Relaxed structures: Fm-3m Ag(110) on Ibam SiSe2(010)

6 cells of Ag(110) on 2 of SiSe2(010), with [1-10] along [001]; the film is strained by +1.3% and −1.9% in the plane and +0.8% along its normal. The learned potential PET-MAD placed the film on the substrate, for up to three pairs of terminations. DFT then relaxed up to 6 Å on each side of the interface, with the rest of the substrate held and the rest of the film rigid, and the same atoms of each slab alone.

The interface (Ag48Se32Si16), relaxed in r2SCAN+rVV10:
96
Lattice="5.8508 0 0 0 12.0155 0 0 0 43.2" pbc="T T F"
Se 2.925 1.771 6.929
Se 5.848 4.267 6.939
Se 2.925 7.778 6.929
Se 5.848 10.275 6.939
Si 1.46 3.014 8.155
Si 4.387 3.014 8.159
Si 1.46 9.021 8.155
Si 4.387 9.022 8.159
Se 0 1.739 9.359
Se 2.922 4.278 9.368
Se 0 7.747 9.359
Se 2.922 10.286 9.368
Se 2.925 1.283 11.822
Se 0 4.725 11.822
Se 2.925 7.29 11.822
Se 0 10.733 11.822
Si 1.463 0 13.019
Si 4.388 0 13.019
Si 1.463 6.008 13.019
Si 4.388 6.008 13.019
Se 0 1.283 14.215
Se 2.925 4.725 14.215
Se 0 7.29 14.215
Se 2.925 10.733 14.215
Se 2.925 1.721 16.643
Se 0 4.287 16.643
Se 2.925 7.729 16.643
Se 0 10.294 16.643
Si 1.463 3.004 17.839
Si 4.388 3.004 17.839
Si 1.463 9.012 17.839
Si 4.388 9.012 17.839
Se 0 1.721 19.035
Se 2.925 4.287 19.035
Se 0 7.729 19.035
Se 2.925 10.294 19.035
Se 2.941 1.238 21.23
Se 0.013 4.761 21.23
Se 0.016 10.698 21.643
Se 2.939 7.313 21.667
Si 1.476 0.154 22.61
Si 4.405 0.153 22.61
Si 1.48 5.831 22.62
Si 4.397 5.83 22.619
Se 0.015 1.628 23.633
Se 2.939 4.343 23.627
Se 0.013 6.824 24.11
Se 2.941 11.154 24.088
Ag 2.962 0.96 26.247
Ag 2.964 8.935 26.233
Ag 0.038 9.012 26.233
Ag 0.036 0.931 26.255
Ag 0.036 4.967 26.25
Ag 2.962 4.994 26.259
Ag 1.5 2.962 27.588
Ag 4.426 2.963 27.588
Ag 1.507 6.988 27.625
Ag 4.42 6.987 27.626
Ag 1.496 10.956 27.625
Ag 4.433 10.956 27.624
Ag 0.04 0.963 29.081
Ag 2.966 0.962 29.078
Ag 0.04 4.964 29.079
Ag 2.965 4.963 29.081
Ag 0.04 8.958 29.108
Ag 2.966 8.985 29.108
Ag 1.504 2.963 30.53
Ag 4.429 2.963 30.53
Ag 1.508 6.962 30.538
Ag 4.425 6.962 30.538
Ag 1.499 10.98 30.538
Ag 4.433 10.98 30.538
Ag 0.041 0.96 31.977
Ag 2.967 0.96 31.977
Ag 0.041 4.965 31.977
Ag 2.967 4.965 31.977
Ag 0.041 8.971 31.977
Ag 2.967 8.971 31.977
Ag 1.507 2.963 33.413
Ag 4.433 2.963 33.413
Ag 1.507 6.968 33.413
Ag 4.433 6.968 33.413
Ag 1.507 10.973 33.413
Ag 4.433 10.973 33.413
Ag 0.043 0.96 34.914
Ag 2.968 0.96 34.914
Ag 0.043 4.965 34.914
Ag 2.968 4.965 34.914
Ag 0.043 8.971 34.914
Ag 2.968 8.971 34.914
Ag 1.503 2.963 36.257
Ag 4.428 2.963 36.257
Ag 1.503 6.968 36.257
Ag 4.428 6.968 36.257
Ag 1.503 10.973 36.257
Ag 4.428 10.973 36.257

The strained slab of Fm-3m Ag(110) alone (Ag48), relaxed in r2SCAN+rVV10:
48
Lattice="5.8508 0 0 0 12.0155 0 0 0 23.04" pbc="T T F"
Ag 0.042 0.96 6.512
Ag 2.967 0.96 6.512
Ag 0.042 4.965 6.512
Ag 2.967 4.965 6.512
Ag 0.042 8.971 6.512
Ag 2.967 8.971 6.512
Ag 1.506 2.962 7.857
Ag 4.432 2.962 7.857
Ag 1.506 6.968 7.857
Ag 4.432 6.968 7.857
Ag 1.506 10.973 7.857
Ag 4.432 10.973 7.857
Ag 0.044 0.959 9.356
Ag 2.97 0.959 9.356
Ag 0.044 4.965 9.356
Ag 2.97 4.965 9.356
Ag 0.044 8.97 9.356
Ag 2.97 8.97 9.356
Ag 1.506 2.962 10.791
Ag 4.431 2.962 10.791
Ag 1.506 6.967 10.791
Ag 4.431 6.967 10.791
Ag 1.506 10.972 10.791
Ag 4.431 10.972 10.791
Ag 0.042 0.959 12.248
Ag 2.968 0.959 12.248
Ag 0.042 4.964 12.248
Ag 2.968 4.964 12.248
Ag 0.042 8.969 12.248
Ag 2.968 8.969 12.248
Ag 1.508 2.961 13.684
Ag 4.434 2.961 13.684
Ag 1.508 6.966 13.684
Ag 4.434 6.966 13.684
Ag 1.508 10.972 13.684
Ag 4.434 10.972 13.684
Ag 0.044 0.959 15.185
Ag 2.969 0.959 15.185
Ag 0.044 4.964 15.185
Ag 2.969 4.964 15.185
Ag 0.044 8.969 15.185
Ag 2.969 8.969 15.185
Ag 1.504 2.961 16.528
Ag 4.429 2.961 16.528
Ag 1.504 6.966 16.528
Ag 4.429 6.966 16.528
Ag 1.504 10.972 16.528
Ag 4.429 10.972 16.528
